Relaxed surfaces of RhCo2Ga4 (I4/mmm)

Miller indices refer to the conventional cell with roughly a = 5.8 Å, c = 5.6 Å. A slab's termination, or an adsorbate's site, needn't be the most stable one. Unless it was free, the lattice is the bulk crystal's, which may come from another functional.

A (110) slab (6 Co, 12 Ga and 3 Rh atoms), relaxed in r2SCAN with the first 7 atoms held:
21
Lattice="5.0095 0 0 -1.8191 4.6676 0 0 0 24.6793" pbc="T T F"
Ga 2.505 0 11.306
Ga -0.91 2.334 11.306
Rh 1.595 2.334 11.306
Ga 0.798 1.167 13.374
Co 3.302 1.167 13.374
Co -0.112 3.501 13.374
Ga 2.393 3.501 13.374
Ga -0.908 2.333 7.087
Ga 0.687 4.667 7.087
Rh -1.817 4.666 7.252
Ga 0.8 1.169 9.225
Ga 2.392 3.498 9.225
Co 3.289 1.176 9.255
Co -0.097 3.491 9.256
Rh -1.817 4.666 15.378
Ga -0.908 2.332 15.468
Ga 0.687 4.667 15.468
Co 3.395 1.104 17.473
Co -0.197 3.559 17.473
Ga 0.85 1.235 17.645
Ga 2.349 3.428 17.645

A (101) slab (6 Co, 12 Ga and 3 Rh atoms, net moment 0.5 μB), relaxed in r2SCAN with the first 7 atoms held:
21
Lattice="5.0095 0 0 -1.5952 4.7488 0 0 0 24.5026" pbc="T T F"
Ga 2.393 0.08 11.235
Co 4.898 0.08 11.235
Ga 4.1 2.455 11.235
Ga 0.686 1.308 13.268
Rh 3.19 1.308 13.268
Co -0.112 3.682 13.268
Ga 2.393 3.682 13.268
Ga 2.558 0.017 7.05
Ga 4.213 2.319 7.05
Co 1.703 2.377 7.313
Ga 0.776 1.242 9.2
Co 3.301 1.229 9.225
Rh -0.037 3.629 9.217
Ga 2.484 3.617 9.2
Co 1.501 2.523 15.218
Ga 2.244 0.129 15.319
Ga 4.006 2.58 15.319
Co 2.983 1.457 17.212
Rh -0.059 3.644 17.336
Ga 0.541 1.236 17.434
Ga 2.415 3.843 17.434

A (112) slab (10 Co, 20 Ga and 5 Rh atoms), relaxed in r2SCAN:
35
Lattice="5.0095 0 0 0 8.2714 0 0 0 26.009" pbc="T T F"
Ga 1.187 2.36 7.293
Co 3.64 2.038 7.59
Ga 4.336 4.231 8.214
Rh 1.343 0.068 8.323
Ga 3.889 7.981 8.254
Ga 2.272 6.227 9.319
Co 4.861 6.138 9.54
Ga 2.431 1.845 9.681
Co 4.935 2.123 9.651
Rh 3.094 4.167 10.515
Ga 0.634 8.239 10.657
Ga 0.617 4.153 10.761
Ga 3.945 6.192 11.787
Co 1.491 2.078 11.892
Ga 3.994 2.137 11.873
Co 1.459 6.196 11.895
Ga 2.28 0.001 13.004
Ga 2.281 4.143 13.004
Rh 4.785 8.252 13.004
Ga 0.567 2.136 14.135
Co 3.07 2.078 14.116
Co 3.102 6.196 14.112
Ga 0.616 6.192 14.221
Ga 3.944 4.153 15.247
Ga 3.928 8.239 15.351
Rh 1.467 4.167 15.492
Ga 2.131 1.846 16.328
Co 4.636 2.123 16.357
Co 4.709 6.138 16.467
Ga 2.289 6.227 16.688
Rh 3.219 0.067 17.685
Ga 0.226 4.23 17.793
Ga 0.672 7.981 17.753
Co 0.922 2.038 18.418
Ga 3.376 2.359 18.716

A (321) slab (14 Co, 28 Ga and 7 Rh atoms, net moment 1.5 μB), relaxed in r2SCAN with the first 21 atoms held:
49
Lattice="5.0095 0 0 -2.0429 12.3802 0 0 0 26.0344" pbc="T T F"
Ga 2.505 2.763 11.068
Ga -1.021 8.953 11.068
Co 1.483 8.953 11.068
Ga 0.91 0.563 11.848
Rh 3.414 0.563 11.848
Co -0.112 6.754 11.848
Ga 2.393 6.754 11.848
Ga 0.798 4.554 12.627
Co 3.302 4.554 12.627
Ga 2.281 10.744 12.627
Co 1.707 2.354 13.407
Ga 4.212 2.354 13.407
Ga 0.686 8.544 13.407
Rh 3.19 8.544 13.407
Co 0.112 0.154 14.187
Ga 2.617 0.154 14.187
Ga -0.91 6.344 14.187
Rh 0 4.145 14.966
Ga 2.505 4.145 14.966
Ga -1.021 10.335 14.966
Co 1.483 10.335 14.966
Ga 2.805 1.286 7.097
Rh 0.29 1.439 7.354
Ga -1.084 11.546 7.866
Ga 0.676 3.421 8.648
Ga 2.296 9.351 8.656
Co 3.149 3.079 8.768
Rh -0.213 9.404 8.808
Ga 0.706 7.175 9.449
Ga 4.263 0.937 9.481
Co 1.761 0.903 9.607
Ga 4.091 4.95 10.204
Rh 1.604 5.013 10.274
Ga 0.591 11.143 10.289
Co 3.067 11.137 10.32
Co -0.094 8.182 15.738
Ga 0.909 1.97 15.755
Ga 2.431 8.138 15.933
Rh -0.278 12.136 16.434
Co 3.413 5.904 16.502
Ga 2.227 12.19 16.475
Ga 0.876 6.093 16.644
Co 1.61 3.831 17.236
Ga 4.142 3.746 17.449
Ga 0.637 9.848 17.404
Co 0.158 1.53 18.048
Ga 2.615 1.723 18.192
Co 1.214 11.837 18.62
Ga -1.3 11.649 18.842
